Relaxed crystal structures

Hf3InB2 (P63/mmc), relaxed in r2SCAN:
{"group": "P6_3/mmc", "cell": {"a": 3.386, "c": 20.895}, "sites": [["In", "2b", 0, 0, 0.25], ["Hf", "2a", 0, 0, 0], ["Hf", "4f", "1/3", "2/3", 0.1293], ["B", "4f", "1/3", "2/3", 0.5691]]}

InHf3N2 (P63/mmc), relaxed in PBEsol:
{"group": "P6_3/mmc", "cell": {"a": 3.185, "c": 20.067}, "sites": [["In", "2b", 0, 0, 0.25], ["Hf", "2a", 0, 0, 0], ["Hf", "4f", "1/3", "2/3", 0.1283], ["N", "4f", "1/3", "2/3", 0.5645]]}
